Relaxed surfaces of CoGa7Sb8 (F-43m)

Miller indices refer to the conventional cell with roughly a = 12.1 Å. A slab's termination, or an adsorbate's site, needn't be the most stable one. Unless it was free, the lattice is the bulk crystal's, which may come from another functional.

A (110) slab (2 Co, 14 Ga and 16 Sb atoms, net moment 2.7 μB), relaxed in RPBE with the first 16 atoms held:
32
Lattice="8.7967 0 0 0 12.4405 0 0 0 21.0069" pbc="T T F"
Ga 4.398 0 9.469
Sb 2.196 1.557 9.469
Sb 6.601 1.557 9.469
Ga 0 6.236 9.469
Co 4.398 6.22 9.469
Sb 2.329 7.684 9.469
Sb 6.468 7.684 9.469
Ga 0 12.425 9.469
Sb 4.398 4.757 11.538
Ga 2.21 3.11 11.679
Ga 6.586 3.11 11.679
Sb 0 4.663 11.665
Ga 2.188 9.33 11.657
Ga 6.609 9.33 11.657
Sb 4.398 10.883 11.671
Sb 0 10.977 11.797
Sb 0 5.002 7.009
Sb 4.398 11.147 7.042
Sb 0 11.112 7.06
Sb 4.398 5.096 7.205
Ga 2.18 3.687 7.828
Ga 6.617 3.687 7.828
Ga 2.214 9.795 7.808
Ga 6.583 9.795 7.808
Ga 4.398 0.481 13.391
Ga 0 6.736 13.366
Ga 4.398 6.747 13.352
Co 0 0.021 13.776
Sb 1.974 1.544 13.913
Sb 6.823 1.544 13.913
Sb 2.198 8.07 14.111
Sb 6.599 8.07 14.111

A (110) slab (2 Co, 14 Ga and 16 Sb atoms, net moment 2.8 μB), relaxed in RPBE with the first 16 atoms held:
32
Lattice="8.7967 0 0 0 12.4405 0 0 0 21.0069" pbc="T T F"
Sb 0 5.002 5.759
Sb 0 11.112 5.81
Sb 4.398 11.147 5.792
Sb 4.398 5.096 5.955
Ga 2.18 3.687 6.578
Ga 6.617 3.687 6.578
Ga 2.214 9.795 6.558
Ga 6.583 9.795 6.558
Ga 4.398 0 8.219
Sb 2.196 1.557 8.219
Sb 6.601 1.557 8.219
Ga 0 6.236 8.219
Co 4.398 6.22 8.219
Sb 2.329 7.684 8.219
Sb 6.468 7.684 8.219
Ga 0 12.425 8.219
Sb 4.398 4.668 10.255
Sb 0 4.636 10.419
Sb 4.398 10.805 10.4
Ga 2.209 3.05 10.506
Ga 6.588 3.05 10.506
Ga 2.168 9.233 10.52
Ga 6.628 9.233 10.52
Sb 0 10.999 10.528
Ga 4.398 0.383 12.135
Ga 4.398 6.632 12.097
Ga 0 6.663 12.162
Co 0 12.417 12.542
Sb 1.994 1.472 12.716
Sb 6.802 1.472 12.716
Sb 2.214 7.962 12.938
Sb 6.583 7.962 12.938

A (110) slab (2 Co, 14 Ga and 16 Sb atoms, net moment 2.7 μB), relaxed in RPBE with the first 16 atoms held:
32
Lattice="8.7967 0 0 0 12.4405 0 0 0 21.0069" pbc="T T F"
Sb 2.198 8.07 5.646
Sb 6.599 8.07 5.646
Sb 1.974 1.544 5.844
Sb 6.823 1.544 5.844
Co 0 0.021 5.98
Ga 4.398 0.481 6.366
Ga 0 6.736 6.391
Ga 4.398 6.747 6.405
Sb 0 10.977 7.96
Ga 2.21 3.11 8.078
Ga 6.586 3.11 8.078
Sb 0 4.663 8.092
Ga 2.188 9.33 8.1
Ga 6.609 9.33 8.1
Sb 4.398 10.883 8.086
Sb 4.398 4.757 8.219
Sb 2.192 1.564 10.302
Sb 6.605 1.564 10.302
Co 4.398 6.214 10.314
Sb 2.324 7.675 10.278
Sb 6.473 7.675 10.278
Ga 0 12.386 10.322
Ga 0 6.199 10.385
Ga 4.398 12.403 10.388
Ga 2.179 3.679 11.96
Ga 6.618 3.679 11.96
Ga 2.216 9.76 11.971
Ga 6.581 9.76 11.971
Sb 4.398 5.092 12.585
Sb 0 11.077 12.725
Sb 0 4.979 12.825
Sb 4.398 11.095 12.788

A (110) slab with H added as an adsorbate (2 Co, 14 Ga, 1 H and 16 Sb atoms, net moment 1.6 μB), relaxed in RPBE with the first 16 atoms held:
33
Lattice="8.7967 0 0 0 12.4405 0 0 0 21.0069" pbc="T T F"
Sb 0 5.002 5.759
Sb 0 11.112 5.81
Sb 4.398 11.147 5.792
Sb 4.398 5.096 5.955
Ga 2.18 3.687 6.578
Ga 6.617 3.687 6.578
Ga 2.214 9.795 6.558
Ga 6.583 9.795 6.558
Ga 4.398 0 8.219
Sb 2.196 1.557 8.219
Sb 6.601 1.557 8.219
Ga 0 6.236 8.219
Co 4.398 6.22 8.219
Sb 2.329 7.684 8.219
Sb 6.468 7.684 8.219
Ga 0 12.425 8.219
Sb 4.406 4.658 10.24
Sb 0.007 4.613 10.402
Sb 4.391 10.832 10.418
Ga 2.222 3.012 10.541
Ga 6.591 3.02 10.518
Ga 6.602 9.235 10.528
Ga 2.153 9.256 10.536
Sb 8.757 10.998 10.526
Co 0.243 0.418 12.104
Ga 4.397 6.633 12.076
Ga 8.794 6.645 12.136
Ga 4.303 0.4 12.172
Sb 6.858 1.3 12.65
Sb 2.207 7.943 12.928
Sb 6.583 7.943 12.932
Sb 2.165 1.772 12.987
H 0.303 11.973 13.253

A (110) slab with H added as an adsorbate (2 Co, 14 Ga, 1 H and 16 Sb atoms, net moment 3.4 μB), relaxed in RPBE with the first 16 atoms held:
33
Lattice="8.7967 0 0 0 12.4405 0 0 0 21.0069" pbc="T T F"
Sb 0 5.002 5.759
Sb 0 11.112 5.81
Sb 4.398 11.147 5.792
Sb 4.398 5.096 5.955
Ga 2.18 3.687 6.578
Ga 6.617 3.687 6.578
Ga 2.214 9.795 6.558
Ga 6.583 9.795 6.558
Ga 4.398 0 8.219
Sb 2.196 1.557 8.219
Sb 6.601 1.557 8.219
Ga 0 6.236 8.219
Co 4.398 6.22 8.219
Sb 2.329 7.684 8.219
Sb 6.468 7.684 8.219
Ga 0 12.425 8.219
Sb 4.463 4.685 10.274
Ga 2.258 3.118 10.45
Sb 0.014 4.641 10.433
Sb 4.389 10.805 10.399
Ga 6.623 3.02 10.521
Ga 6.619 9.225 10.496
Ga 2.131 9.251 10.519
Sb 8.737 10.981 10.518
Ga 4.398 6.639 12.119
Ga 4.615 0.318 12.179
Ga 0.012 6.675 12.174
Sb 2.182 1.409 12.592
Co 0.088 12.366 12.596
Sb 6.941 1.453 12.757
Sb 2.219 7.986 12.944
Sb 6.588 7.972 12.931
H 2.459 2.493 13.912

A (110) slab with H added as an adsorbate (2 Co, 14 Ga, 1 H and 16 Sb atoms, net moment 2 μB), relaxed in RPBE with the first 16 atoms held:
33
Lattice="8.7967 0 0 0 12.4405 0 0 0 21.0069" pbc="T T F"
Sb 2.198 8.07 5.646
Sb 6.599 8.07 5.646
Sb 1.974 1.544 5.844
Sb 6.823 1.544 5.844
Co 0 0.021 5.98
Ga 4.398 0.481 6.366
Ga 0 6.736 6.391
Ga 4.398 6.747 6.405
Sb 0 10.977 7.96
Ga 2.21 3.11 8.078
Ga 6.586 3.11 8.078
Sb 0 4.663 8.092
Ga 2.188 9.33 8.1
Ga 6.609 9.33 8.1
Sb 4.398 10.883 8.086
Sb 4.398 4.757 8.219
Sb 2.202 1.582 10.32
Sb 6.611 1.568 10.305
Sb 6.413 7.621 10.25
Sb 2.319 7.658 10.262
Ga 0.014 12.392 10.321
Co 4.336 6.141 10.356
Ga 8.771 6.213 10.377
Ga 4.395 12.405 10.389
H 3.26 5.085 10.518
Ga 6.576 9.708 11.931
Ga 6.661 3.679 11.966
Ga 2.237 9.757 11.951
Ga 2.243 3.626 12.083
Sb 4.449 5.083 12.662
Sb 8.786 11.033 12.693
Sb 0.036 4.997 12.819
Sb 4.42 11.078 12.778

A (110) slab (2 Co, 14 Ga and 16 Sb atoms, net moment 3.4 μB), relaxed in RPBE with the first 16 atoms held:
32
Lattice="8.7967 0 0 0 12.4405 0 0 0 21.0069" pbc="T T F"
Sb 0 5.002 5.759
Sb 0 11.112 5.81
Sb 4.398 11.147 5.792
Sb 4.398 5.096 5.955
Ga 2.18 3.687 6.578
Ga 6.617 3.687 6.578
Ga 2.214 9.795 6.558
Ga 6.583 9.795 6.558
Ga 4.398 0 8.219
Sb 2.196 1.557 8.219
Sb 6.601 1.557 8.219
Ga 0 6.236 8.219
Co 4.398 6.22 8.219
Sb 2.329 7.684 8.219
Sb 6.468 7.684 8.219
Ga 0 12.425 8.219
Sb 4.403 4.658 10.234
Sb 0.015 4.614 10.408
Sb 4.388 10.826 10.418
Ga 2.23 3.012 10.544
Ga 6.59 3.036 10.513
Ga 2.154 9.248 10.529
Ga 6.596 9.229 10.523
Sb 8.759 10.958 10.489
Ga 0.005 6.645 12.142
Ga 4.399 6.628 12.078
Ga 4.329 0.401 12.168
Co 0.185 0.248 12.295
Sb 6.808 1.401 12.683
Sb 2.212 7.949 12.928
Sb 6.587 7.942 12.931
Sb 2.17 1.75 12.954
